Relaxed structures from a DFT study of Si on Al's site next to interstitial N in AlN (P63mc)

They can include metastable forms and reference structures, such as a clean host or a free molecule. Learned potentials proposed many of the starting structures, and made any amorphous part.

A periodic cell (Al149N151Si, charge +2, net moment 2 μB), relaxed in r2SCAN:
301
Lattice="15.5355 0 0 -7.7677 13.4541 0 0 0 14.9367" pbc="T T T"
N 7.766 5.034 1.582
N 6.178 1.699 1.899
N 9.355 1.699 1.899
N -0.001 1.798 1.899
N 3.108 1.791 1.903
N 12.425 1.791 1.903
N -1.553 4.488 1.895
N 1.551 4.488 1.895
N 4.675 4.468 1.912
N 10.858 4.468 1.912
N -3.137 7.166 1.9
N -0.001 7.17 1.898
N 3.134 7.166 1.9
N 6.278 7.221 1.914
N 9.255 7.221 1.914
N -1.557 9.849 1.897
N 1.554 9.849 1.897
N -4.658 9.865 1.891
N 4.655 9.865 1.891
N 7.766 9.892 1.895
N -3.116 12.521 1.893
N -0.001 12.527 1.9
N 3.113 12.521 1.893
N -6.212 12.562 1.897
N 6.209 12.562 1.897
N 7.766 3.94 2.236
Al 4.62 0.829 2.495
Al 7.766 0.847 2.5
Al 10.912 0.829 2.495
Al 1.546 0.9 2.49
Al 13.986 0.9 2.49
Al -0.001 3.59 2.488
Al 3.073 3.582 2.491
Al 12.46 3.582 2.491
Al -1.557 6.279 2.487
Al 1.554 6.279 2.487
Al 4.662 6.263 2.502
Al 10.871 6.263 2.502
Si 7.766 6.565 2.503
Al -3.108 8.965 2.489
Al -0.001 8.961 2.489
Al 3.105 8.965 2.489
Al 6.206 9.053 2.5
Al 9.327 9.053 2.5
Al -1.557 11.638 2.489
Al 1.555 11.638 2.489
Al -4.667 11.656 2.489
Al 4.664 11.656 2.489
Al 7.766 11.69 2.489
Al 5.992 3.376 2.615
Al 9.541 3.376 2.615
N 7.766 6.281 4.231
N 1.551 0.897 4.389
N 4.653 0.883 4.394
N 7.766 0.888 4.4
N 10.879 0.883 4.394
N 13.982 0.897 4.389
N -0.001 3.588 4.387
N 3.104 3.586 4.389
N 12.429 3.586 4.389
N -1.559 6.276 4.385
N 1.556 6.276 4.385
N 4.67 6.271 4.387
N 10.863 6.271 4.387
N -3.114 8.965 4.386
N -0.001 8.964 4.388
N 3.111 8.965 4.386
N 6.218 8.972 4.386
N 9.315 8.972 4.386
N -4.667 11.655 4.387
N -1.558 11.652 4.389
N 1.555 11.652 4.389
N 4.665 11.655 4.387
N 7.766 11.664 4.386
N 6.176 3.554 4.451
N 9.357 3.554 4.451
Al 6.206 1.743 5.028
Al 9.327 1.743 5.029
Al -0.001 1.794 4.982
Al 3.1 1.788 4.987
Al 12.432 1.788 4.987
Al 7.766 4.443 4.955
Al -1.548 4.484 4.984
Al 1.546 4.484 4.984
Al 4.63 4.485 5.019
Al 10.903 4.485 5.019
Al -3.101 7.177 4.981
Al -0.001 7.173 4.979
Al 3.099 7.177 4.981
Al 6.187 7.192 4.981
Al 9.346 7.192 4.981
Al -4.655 9.87 4.987
Al -1.554 9.859 4.981
Al 1.551 9.859 4.981
Al 4.652 9.87 4.987
Al 7.766 9.883 4.989
Al -3.112 12.541 4.988
Al -0.001 12.536 4.985
Al 3.109 12.541 4.988
Al -6.216 12.56 4.983
Al 6.213 12.56 4.983
N 7.766 4.497 6.847
N -0.001 1.795 6.88
N 3.107 1.794 6.883
N 6.214 1.784 6.907
N 9.318 1.784 6.907
N 12.426 1.794 6.883
N -1.555 4.484 6.88
N 1.553 4.484 6.88
N 4.655 4.485 6.898
N 10.878 4.485 6.898
N -3.112 7.173 6.875
N -0.001 7.171 6.877
N 3.109 7.173 6.875
N 6.226 7.168 6.861
N 9.306 7.168 6.861
N -4.663 9.862 6.878
N -1.556 9.861 6.878
N 1.553 9.861 6.878
N 4.661 9.862 6.878
N 7.766 9.869 6.876
N -0.001 12.55 6.882
N -6.215 12.557 6.879
N -3.109 12.552 6.883
N 3.106 12.552 6.883
N 6.212 12.557 6.879
Al 1.55 0.897 7.472
Al 4.651 0.888 7.484
Al 7.766 0.879 7.492
Al 10.882 0.888 7.484
Al 13.983 0.897 7.472
Al -0.001 3.587 7.473
Al 3.097 3.583 7.482
Al 6.212 3.586 7.473
Al 9.321 3.586 7.473
Al 12.436 3.583 7.482
Al -1.554 6.277 7.472
Al 1.551 6.277 7.472
Al 4.655 6.28 7.473
Al 7.766 6.274 7.485
Al 10.878 6.28 7.473
Al -3.107 8.968 7.471
Al -0.001 8.965 7.47
Al 3.104 8.968 7.471
Al 6.215 8.975 7.466
Al 9.318 8.975 7.466
Al -4.664 11.659 7.473
Al -1.556 11.653 7.474
Al 1.553 11.653 7.474
Al 4.662 11.659 7.473
Al 7.766 11.667 7.472
N 1.552 0.899 9.37
N 4.656 0.896 9.377
N 7.766 0.891 9.382
N 10.877 0.896 9.377
N 13.981 0.899 9.37
N -0.001 3.59 9.372
N 3.105 3.588 9.376
N 6.219 3.591 9.377
N 9.314 3.591 9.377
N 12.428 3.588 9.376
N -1.556 6.279 9.37
N 1.553 6.279 9.37
N 4.659 6.282 9.364
N 7.766 6.279 9.382
N 10.874 6.282 9.364
N -3.109 8.968 9.369
N -0.001 8.967 9.368
N 3.106 8.968 9.369
N 6.213 8.974 9.359
N 9.32 8.974 9.359
N -4.663 11.661 9.369
N -1.555 11.658 9.371
N 1.552 11.658 9.371
N 4.66 11.661 9.369
N 7.766 11.664 9.368
Al 6.2 7.188 9.945
Al 9.332 7.188 9.945
Al -0.001 1.796 9.96
Al 3.103 1.794 9.964
Al 6.211 1.787 9.957
Al 9.321 1.787 9.957
Al 12.43 1.794 9.964
Al -1.553 4.486 9.962
Al 1.55 4.486 9.962
Al 4.654 4.488 9.953
Al 7.766 4.483 9.972
Al 10.878 4.488 9.953
Al -3.105 7.178 9.96
Al -0.001 7.175 9.959
Al 3.102 7.178 9.96
Al -4.659 9.87 9.954
Al -1.554 9.864 9.958
Al 1.551 9.864 9.958
Al 4.656 9.87 9.954
Al 7.766 9.873 9.951
Al -0.001 12.549 9.965
Al -6.215 12.561 9.957
Al -3.108 12.554 9.96
Al 3.105 12.554 9.96
Al 6.212 12.561 9.957
N 6.194 7.198 11.838
N 9.339 7.198 11.838
N -0.001 1.797 11.859
N 3.106 1.798 11.863
N 6.212 1.789 11.857
N 9.32 1.789 11.857
N 12.426 1.798 11.863
N -1.555 4.487 11.863
N 1.552 4.487 11.863
N 4.655 4.492 11.857
N 7.766 4.495 11.899
N 10.878 4.492 11.857
N -3.109 7.176 11.862
N -0.001 7.175 11.86
N 3.106 7.176 11.862
N -4.658 9.874 11.854
N -1.554 9.865 11.858
N 1.552 9.865 11.858
N 4.655 9.874 11.854
N 7.766 9.875 11.853
N -6.214 12.563 11.856
N -3.106 12.557 11.859
N -0.001 12.554 11.863
N 3.104 12.557 11.859
N 6.212 12.563 11.856
Al 1.551 0.901 12.446
Al 4.655 0.892 12.444
Al 7.766 0.89 12.445
Al 10.878 0.892 12.444
Al 13.982 0.901 12.446
Al -0.001 3.589 12.446
Al 3.101 3.589 12.447
Al 6.187 3.573 12.42
Al 9.345 3.573 12.42
Al 12.432 3.589 12.447
Al -1.553 6.281 12.447
Al 1.55 6.281 12.447
Al 4.656 6.284 12.441
Al 7.766 6.337 12.359
Al 10.877 6.284 12.441
Al -3.106 8.973 12.443
Al -0.001 8.969 12.445
Al 3.104 8.973 12.443
Al 6.208 8.992 12.433
Al 9.325 8.992 12.433
Al -4.662 11.667 12.441
Al -1.555 11.657 12.446
Al 1.552 11.657 12.446
Al 4.659 11.667 12.441
Al 7.766 11.673 12.44
N 7.766 6.371 14.243
N 1.553 0.905 14.348
N 4.659 0.897 14.345
N 10.874 0.897 14.345
N 13.98 0.905 14.348
N -0.001 3.592 14.348
N 6.215 3.587 14.34
N 9.318 3.587 14.34
N -3.112 8.968 14.346
N -0.001 8.966 14.346
N 3.109 8.968 14.346
N 6.211 8.994 14.343
N 9.322 8.994 14.343
N -4.663 11.667 14.342
N -1.556 11.656 14.347
N 1.553 11.656 14.347
N 4.661 11.667 14.342
N 7.766 11.676 14.342
N 7.766 0.893 14.352
N 3.114 3.593 14.354
N 12.419 3.593 14.354
N -1.56 6.281 14.35
N 1.557 6.281 14.35
N 4.677 6.282 14.363
N 10.856 6.282 14.363
Al 7.766 4.559 14.598
Al -0.001 1.798 14.934
Al 3.106 1.793 14.933
Al 6.212 1.777 14.93
Al 9.321 1.777 14.93
Al 12.427 1.793 14.933
Al -1.554 4.487 14.93
Al 1.551 4.487 14.93
Al 4.664 4.482 14.934
Al 10.869 4.482 14.934
Al -3.109 7.179 14.932
Al -0.001 7.176 14.933
Al 3.106 7.179 14.932
Al 6.217 7.212 14.878
Al 9.316 7.212 14.878
Al -4.653 9.881 14.924
Al -1.553 9.862 14.932
Al 1.55 9.862 14.932
Al 4.65 9.881 14.924
Al 7.766 9.894 14.922
Al -0.001 12.544 14.935
Al -6.213 12.567 14.93
Al -3.108 12.552 14.928
Al 3.105 12.552 14.928
Al 6.211 12.567 14.93

A periodic cell (Al149N151Si, charge +1, net moment 1 μB), relaxed in r2SCAN:
301
Lattice="15.5355 0 0 -7.7677 13.4541 0 0 0 14.9367" pbc="T T T"
Al 3.189 1.827 0.028
Al 6.216 1.797 0.003
Al 9.267 1.792 0.002
Al 12.259 1.797 0.022
Al -1.558 4.457 0.023
Al 1.623 4.54 0.028
Al 4.689 4.502 0.008
Al 7.774 4.491 0
Al -3.106 7.168 -0.001
Al -0.004 7.172 0.006
Al 3.11 7.177 0.003
Al 6.222 7.178 0
Al 4.631 9.821 0.002
Al -4.667 9.872 -0.001
Al -1.562 9.862 0.001
Al 6.132 12.41 0.022
Al -6.241 12.567 0.023
Al -3.113 12.556 0.006
N 14.364 1.117 0.172
Si 0.298 1.966 0.178
N 3.163 1.809 1.914
N 6.227 1.799 1.901
N 9.31 1.793 1.9
N 12.377 1.802 1.898
N 0.209 1.915 1.935
N -1.534 4.47 1.911
N 1.595 4.526 1.914
N 4.68 4.496 1.906
N 7.777 4.49 1.898
N 10.882 4.487 1.894
N -3.103 7.173 1.897
N 0.003 7.173 1.904
N 3.118 7.184 1.901
N 6.223 7.181 1.899
N 9.327 7.179 1.897
N -4.661 9.872 1.897
N -1.557 9.865 1.901
N 1.548 9.861 1.898
N 4.654 9.858 1.901
N 7.773 9.872 1.894
N 6.195 12.509 1.898
N -6.217 12.582 1.911
N -3.108 12.562 1.904
N -0.008 12.556 1.898
N 3.096 12.551 1.893
Al 14.022 0.92 2.296
Al 4.696 0.896 2.509
Al 7.768 0.893 2.496
Al 10.853 0.885 2.503
Al 3.138 3.606 2.513
Al 6.229 3.593 2.496
Al 9.325 3.588 2.489
Al 12.426 3.589 2.5
Al -1.553 6.283 2.495
Al 1.57 6.311 2.509
Al 4.672 6.29 2.496
Al 7.774 6.283 2.49
Al 10.876 6.28 2.489
Al -3.109 8.969 2.49
Al -0.005 8.97 2.494
Al 3.103 8.972 2.496
Al 6.216 8.973 2.489
Al 9.323 8.971 2.489
Al 4.639 11.648 2.503
Al -4.657 11.659 2.495
Al -1.556 11.656 2.493
Al 1.542 11.654 2.487
Al 7.767 11.658 2.5
Al 1.653 0.899 2.557
Al 0.051 3.673 2.557
N 14.012 0.915 4.289
N 1.579 0.9 4.423
N 4.671 0.898 4.403
N 7.77 0.896 4.393
N 10.876 0.894 4.393
N 0.015 3.609 4.423
N 3.117 3.594 4.406
N 6.221 3.59 4.394
N 9.326 3.589 4.386
N 12.436 3.592 4.39
N -1.551 6.28 4.392
N 1.559 6.287 4.403
N 4.665 6.284 4.394
N 7.772 6.281 4.389
N 10.877 6.279 4.388
N -3.109 8.969 4.389
N -0.003 8.969 4.392
N 3.106 8.973 4.393
N 6.217 8.974 4.386
N 9.322 8.972 4.388
N -4.659 11.662 4.392
N -1.556 11.659 4.392
N 1.549 11.658 4.385
N 4.658 11.663 4.393
N 7.775 11.665 4.39
Al 12.452 1.785 4.941
Al 6.218 12.582 4.941
Al 0.003 1.796 4.969
Al 3.128 1.804 5.008
Al 6.223 1.797 4.989
Al 9.323 1.796 4.978
Al -1.554 4.493 4.993
Al 1.572 4.499 5.008
Al 4.673 4.492 4.99
Al 7.774 4.488 4.98
Al 10.877 4.485 4.979
Al -3.107 7.177 4.982
Al 0 7.179 4.989
Al 3.114 7.182 4.989
Al 6.22 7.18 4.98
Al 9.324 7.178 4.979
Al -4.66 9.866 4.982
Al -1.556 9.865 4.982
Al 1.551 9.866 4.981
Al 4.663 9.867 4.979
Al 7.769 9.868 4.979
Al -6.207 12.554 4.993
Al -3.105 12.556 4.989
Al -0.002 12.555 4.981
Al 3.1 12.554 4.977
N -0.001 1.794 6.877
N 3.112 1.799 6.899
N 6.214 1.796 6.886
N 9.317 1.796 6.874
N 12.436 1.79 6.857
N -1.552 4.487 6.886
N 1.56 4.487 6.899
N 4.664 4.487 6.887
N 7.77 4.487 6.879
N 10.875 4.485 6.876
N -3.106 7.175 6.882
N -0.001 7.174 6.887
N 3.108 7.175 6.886
N 6.217 7.177 6.879
N 9.323 7.177 6.879
N -4.661 9.868 6.882
N -1.557 9.865 6.882
N 1.549 9.864 6.879
N 4.66 9.863 6.874
N 7.768 9.867 6.876
N -6.211 12.558 6.886
N -3.11 12.558 6.887
N -0.005 12.555 6.879
N 3.099 12.553 6.87
N 6.214 12.566 6.857
Al 10.871 0.894 7.443
Al 4.656 11.659 7.443
Al 1.555 0.898 7.468
Al 4.664 0.896 7.479
Al 7.767 0.895 7.467
Al 13.981 0.897 7.461
Al 0.001 3.59 7.468
Al 3.114 3.592 7.484
Al 6.218 3.59 7.472
Al 9.321 3.589 7.465
Al 12.428 3.588 7.453
Al -1.555 6.28 7.477
Al 1.554 6.283 7.479
Al 4.664 6.282 7.472
Al 7.77 6.28 7.468
Al 10.875 6.279 7.469
Al -3.109 8.969 7.472
Al -0.004 8.969 7.471
Al 3.104 8.97 7.467
Al 6.215 8.969 7.465
Al 9.321 8.97 7.469
Al -4.661 11.659 7.477
Al -1.556 11.658 7.471
Al 1.547 11.657 7.466
Al 7.767 11.661 7.453
N 10.858 0.89 9.342
N 4.646 11.65 9.342
N 1.551 0.898 9.374
N 4.656 0.896 9.379
N 7.759 0.893 9.365
N 13.973 0.892 9.375
N -0.001 3.586 9.374
N 3.108 3.588 9.384
N 6.214 3.589 9.371
N 9.319 3.588 9.364
N 12.426 3.593 9.355
N -1.557 6.273 9.379
N 1.55 6.275 9.379
N 4.661 6.279 9.371
N 7.768 6.279 9.368
N 10.873 6.278 9.37
N -3.112 8.967 9.373
N -0.007 8.965 9.371
N 3.099 8.964 9.365
N 6.213 8.968 9.364
N 9.32 8.969 9.37
N -4.668 11.661 9.379
N -1.562 11.657 9.371
N 1.543 11.654 9.365
N 7.771 11.656 9.355
Al 0 1.794 9.937
Al 9.309 1.792 9.944
Al 12.395 1.799 9.911
Al 4.653 9.858 9.944
Al 6.202 12.526 9.911
Al 3.096 12.551 9.938
Al 3.106 1.795 9.962
Al 6.212 1.795 9.956
Al -1.557 4.48 9.958
Al 1.553 4.484 9.962
Al 4.665 4.487 9.961
Al 7.768 4.486 9.956
Al 10.87 4.485 9.951
Al -3.11 7.174 9.961
Al -0.005 7.174 9.961
Al 3.106 7.173 9.956
Al 6.215 7.175 9.956
Al 9.32 7.175 9.956
Al -4.664 9.865 9.961
Al -1.559 9.864 9.959
Al 1.546 9.862 9.954
Al 7.765 9.863 9.951
Al -6.22 12.558 9.958
Al -3.111 12.555 9.961
Al -0.008 12.554 9.954
N 9.298 1.794 11.843
N 12.376 1.798 11.8
N 4.649 9.848 11.843
N 3.092 12.549 11.844
N 6.191 12.511 11.8
N -0.021 1.782 11.861
N 3.094 1.795 11.874
N 6.203 1.796 11.856
N -1.548 4.464 11.877
N 1.548 4.474 11.874
N 4.662 4.486 11.862
N 7.767 4.486 11.856
N 10.873 4.482 11.856
N -3.106 7.169 11.864
N -0.006 7.167 11.863
N 3.103 7.165 11.856
N 6.215 7.174 11.856
N 9.322 7.176 11.858
N -4.666 9.871 11.864
N -1.561 9.862 11.859
N 1.543 9.857 11.855
N 7.764 9.867 11.856
N -6.229 12.573 11.877
N -3.118 12.557 11.863
N -0.013 12.553 11.855
Al 13.927 0.866 12.24
Al 1.54 0.912 12.438
Al 4.659 0.895 12.442
Al 7.752 0.893 12.439
Al 10.837 0.887 12.426
Al 0.005 3.569 12.438
Al 6.217 3.589 12.446
Al 9.315 3.584 12.439
Al 12.416 3.574 12.431
Al 1.551 6.279 12.442
Al 4.662 6.281 12.446
Al 7.768 6.279 12.444
Al 10.872 6.276 12.444
Al -3.113 8.967 12.447
Al -0.01 8.964 12.446
Al 3.095 8.959 12.439
Al 6.207 8.967 12.44
Al 9.317 8.969 12.444
Al 4.633 11.633 12.426
Al -1.564 11.655 12.446
Al 1.536 11.651 12.439
Al 7.749 11.658 12.431
Al 3.116 3.593 12.451
Al -1.556 6.269 12.45
Al -4.67 11.664 12.45
N 13.595 0.675 14.081
N 4.666 0.894 14.343
N 7.738 0.888 14.339
N 10.777 0.878 14.329
N 6.222 3.589 14.348
N 9.32 3.584 14.344
N 12.435 3.555 14.34
N 1.553 6.285 14.343
N 4.665 6.285 14.348
N 7.772 6.281 14.345
N 10.878 6.273 14.344
N 3.084 8.949 14.339
N -3.115 8.965 14.348
N -0.016 8.957 14.347
N 6.21 8.971 14.344
N 9.318 8.975 14.344
N 1.523 11.643 14.34
N 4.595 11.586 14.329
N -1.572 11.653 14.347
N 7.742 11.683 14.34
N 1.551 0.987 14.398
N 0.076 3.541 14.398
N 3.131 3.602 14.359
N -1.546 6.242 14.355
N -4.689 11.686 14.355
Al 10.87 4.485 14.932
Al 9.324 7.178 14.935
Al 1.538 9.854 14.934
Al 7.766 9.863 14.932
Al 3.068 12.535 14.927
Al -0.019 12.55 14.934

A periodic cell (Al149N151Si), relaxed in r2SCAN:
301
Lattice="15.5355 0 0 -7.7677 13.4541 0 0 0 14.9367" pbc="T T T"
Al 3.177 1.828 0.026
Al 6.216 1.797 0.004
Al 9.279 1.792 0.006
Al 12.352 1.771 0.007
Al -1.55 4.439 0.021
Al 1.618 4.53 0.026
Al 4.69 4.502 0.01
Al 7.777 4.491 0.001
Al -3.103 7.163 -0.001
Al -0.002 7.169 0.006
Al 3.111 7.176 0.004
Al 6.224 7.181 0.001
Al 4.638 9.831 0.006
Al -4.669 9.876 -0.001
Al -1.561 9.862 0.002
Al 6.155 12.502 0.007
Al -6.252 12.583 0.021
Al -3.115 12.559 0.006
N 14.357 1.115 0.247
Si 0.249 1.938 0.186
N 3.169 1.81 1.916
N 6.225 1.8 1.903
N 9.299 1.795 1.906
N 12.353 1.805 1.914
N -1.534 4.471 1.912
N 1.598 4.531 1.916
N 4.681 4.497 1.908
N 7.776 4.491 1.901
N 10.88 4.49 1.895
N -3.103 7.173 1.898
N 0.003 7.174 1.906
N 3.118 7.183 1.903
N 6.223 7.18 1.901
N 9.327 7.179 1.898
N 4.65 9.847 1.906
N -4.661 9.872 1.898
N -1.558 9.864 1.902
N 1.546 9.859 1.9
N 7.774 9.869 1.895
N 3.091 12.548 1.895
N 6.186 12.487 1.913
N -6.217 12.582 1.912
N -3.108 12.561 1.906
N -0.01 12.555 1.9
N 0.23 1.927 1.956
Al 14.023 0.921 2.236
Al 4.695 0.897 2.508
Al 7.766 0.893 2.496
Al 10.85 0.887 2.496
Al 3.135 3.605 2.511
Al 6.229 3.592 2.496
Al 9.327 3.587 2.487
Al 12.423 3.578 2.494
Al -1.553 6.278 2.492
Al 1.57 6.309 2.508
Al 4.672 6.29 2.496
Al 7.775 6.283 2.49
Al 10.877 6.278 2.487
Al -3.11 8.968 2.489
Al -0.005 8.969 2.493
Al 3.103 8.97 2.496
Al 6.216 8.975 2.487
Al 9.322 8.972 2.487
Al 4.639 11.645 2.496
Al -4.661 11.661 2.492
Al -1.557 11.656 2.493
Al 1.543 11.655 2.485
Al 7.756 11.661 2.494
Al 1.652 0.901 2.554
Al 0.052 3.672 2.554
N 14.012 0.915 4.282
N 1.584 0.899 4.425
N 4.671 0.898 4.405
N 7.766 0.894 4.395
N 10.868 0.891 4.393
N 0.016 3.614 4.425
N 3.118 3.594 4.407
N 6.221 3.59 4.396
N 9.325 3.59 4.387
N 12.434 3.596 4.39
N -1.552 6.282 4.391
N 1.559 6.288 4.405
N 4.665 6.284 4.396
N 7.772 6.281 4.39
N 10.877 6.28 4.388
N -3.109 8.969 4.39
N -0.004 8.968 4.393
N 3.104 8.97 4.395
N 6.217 8.972 4.387
N 9.323 8.971 4.388
N -4.657 11.661 4.391
N -1.557 11.658 4.393
N 1.544 11.655 4.385
N 4.651 11.658 4.393
N 7.778 11.662 4.39
Al 12.453 1.782 4.922
Al 6.216 12.586 4.922
Al -0.001 1.794 4.954
Al 3.127 1.803 5.007
Al 6.222 1.796 4.99
Al 9.323 1.795 4.975
Al -1.554 4.492 4.989
Al 1.571 4.498 5.007
Al 4.672 4.492 4.99
Al 7.775 4.488 4.98
Al 10.877 4.485 4.976
Al -3.107 7.176 4.981
Al -0.001 7.178 4.988
Al 3.113 7.182 4.99
Al 6.22 7.181 4.98
Al 9.325 7.178 4.979
Al -4.661 9.867 4.981
Al -1.557 9.865 4.982
Al 1.55 9.866 4.981
Al 4.662 9.868 4.975
Al 7.768 9.869 4.976
Al -6.209 12.554 4.989
Al -3.106 12.556 4.988
Al -0.003 12.555 4.981
Al 3.099 12.553 4.971
N 12.433 1.79 6.846
N 6.213 12.564 6.846
N 0 1.794 6.866
N 3.113 1.8 6.899
N 6.213 1.796 6.888
N 9.315 1.797 6.872
N -1.551 4.489 6.883
N 1.561 4.488 6.899
N 4.665 4.488 6.888
N 7.769 4.487 6.88
N 10.873 4.487 6.874
N -3.106 7.175 6.882
N -0.001 7.174 6.888
N 3.108 7.175 6.888
N 6.217 7.176 6.88
N 9.323 7.177 6.879
N -4.661 9.868 6.882
N -1.557 9.865 6.883
N 1.549 9.864 6.88
N 4.66 9.86 6.872
N 7.768 9.865 6.874
N -6.21 12.558 6.883
N -3.11 12.558 6.888
N -0.005 12.555 6.88
N 3.096 12.551 6.865
Al 10.872 0.894 7.435
Al 13.98 0.896 7.446
Al 12.428 3.585 7.446
Al 4.656 11.66 7.435
Al 7.765 11.662 7.446
Al 1.552 0.899 7.464
Al 4.663 0.896 7.48
Al 7.768 0.895 7.468
Al 0 3.586 7.464
Al 3.114 3.592 7.484
Al 6.218 3.59 7.473
Al 9.322 3.588 7.464
Al -1.555 6.278 7.476
Al 1.554 6.282 7.48
Al 4.664 6.282 7.473
Al 7.77 6.28 7.469
Al 10.875 6.278 7.469
Al -3.11 8.968 7.473
Al -0.003 8.969 7.473
Al 3.105 8.971 7.468
Al 6.214 8.971 7.464
Al 9.32 8.97 7.469
Al -4.663 11.66 7.476
Al -1.556 11.658 7.473
Al 1.549 11.658 7.467
N 10.856 0.888 9.331
N 12.426 3.595 9.345
N 4.644 11.649 9.332
N 7.772 11.656 9.345
N 1.548 0.899 9.37
N 4.655 0.896 9.38
N 7.759 0.894 9.366
N 13.972 0.892 9.354
N -0.001 3.583 9.37
N 3.108 3.589 9.383
N 6.214 3.589 9.372
N 9.32 3.587 9.363
N -1.556 6.273 9.378
N 1.55 6.275 9.38
N 4.661 6.279 9.372
N 7.768 6.279 9.369
N 10.874 6.279 9.369
N -3.112 8.967 9.374
N -0.006 8.965 9.372
N 3.099 8.964 9.366
N 6.213 8.969 9.363
N 9.32 8.969 9.369
N -4.667 11.662 9.378
N -1.561 11.657 9.372
N 1.544 11.655 9.366
Al -0.01 1.789 9.942
Al 9.315 1.79 9.946
Al 12.397 1.797 9.904
Al 4.654 9.863 9.946
Al 6.201 12.53 9.904
Al 3.102 12.554 9.942
Al 3.102 1.794 9.964
Al 6.212 1.795 9.959
Al -1.557 4.476 9.957
Al 1.551 4.481 9.963
Al 4.664 4.487 9.963
Al 7.77 4.485 9.957
Al 10.873 4.483 9.952
Al -3.109 7.173 9.963
Al -0.004 7.173 9.964
Al 3.106 7.174 9.959
Al 6.215 7.177 9.957
Al 9.321 7.176 9.958
Al -4.665 9.867 9.963
Al -1.558 9.864 9.961
Al 1.548 9.863 9.958
Al 7.765 9.867 9.952
Al -6.224 12.56 9.957
Al -3.112 12.555 9.964
Al -0.006 12.555 9.958
N 9.301 1.793 11.843
N 12.372 1.802 11.776
N 4.65 9.849 11.843
N 6.193 12.505 11.776
N 3.097 12.552 11.846
N -0.03 1.777 11.861
N 3.093 1.795 11.872
N 6.204 1.796 11.857
N -1.545 4.464 11.873
N 1.548 4.473 11.872
N 4.663 4.486 11.863
N 7.768 4.487 11.857
N 10.874 4.483 11.854
N -3.105 7.169 11.865
N -0.005 7.167 11.864
N 3.104 7.166 11.857
N 6.216 7.175 11.857
N 9.323 7.177 11.859
N -4.665 9.872 11.865
N -1.56 9.863 11.861
N 1.545 9.859 11.857
N 7.765 9.867 11.854
N -6.228 12.575 11.873
N -3.117 12.557 11.864
N -0.011 12.554 11.857
Al 13.911 0.856 12.285
Al 1.532 0.914 12.448
Al 4.657 0.897 12.445
Al 7.757 0.894 12.444
Al 10.849 0.894 12.444
Al 0.004 3.561 12.448
Al 6.218 3.589 12.448
Al 9.319 3.582 12.443
Al 12.42 3.564 12.433
Al 1.551 6.276 12.445
Al 4.663 6.282 12.448
Al 7.769 6.28 12.446
Al 10.873 6.273 12.447
Al -3.112 8.967 12.45
Al -0.007 8.964 12.449
Al 3.099 8.962 12.444
Al 6.208 8.971 12.443
Al 9.316 8.971 12.447
Al 4.645 11.64 12.444
Al -1.562 11.657 12.449
Al 1.544 11.655 12.445
Al 7.743 11.665 12.433
Al 3.115 3.593 12.453
Al -1.554 6.264 12.454
Al -4.674 11.667 12.454
N 13.532 0.637 14.063
N 4.665 0.897 14.345
N 7.738 0.891 14.342
N 10.778 0.89 14.341
N 6.223 3.59 14.35
N 9.319 3.587 14.345
N 12.439 3.561 14.335
N 1.555 6.283 14.345
N 4.667 6.286 14.35
N 7.773 6.282 14.346
N 10.878 6.272 14.346
N 3.087 8.948 14.342
N -0.014 8.958 14.349
N 6.213 8.969 14.345
N 9.317 8.976 14.346
N 1.527 11.646 14.343
N 4.605 11.58 14.341
N -1.571 11.655 14.349
N 7.749 11.683 14.335
N 1.554 0.996 14.395
N 0.086 3.54 14.395
N 3.137 3.606 14.359
N -1.543 6.24 14.357
N -3.115 8.965 14.35
N -4.69 11.689 14.357
Al 10.88 4.474 14.931
Al 9.326 7.179 14.935
Al 1.543 9.857 14.935
Al 7.761 9.877 14.932
Al 3.087 12.546 14.924
Al -0.013 12.553 14.935
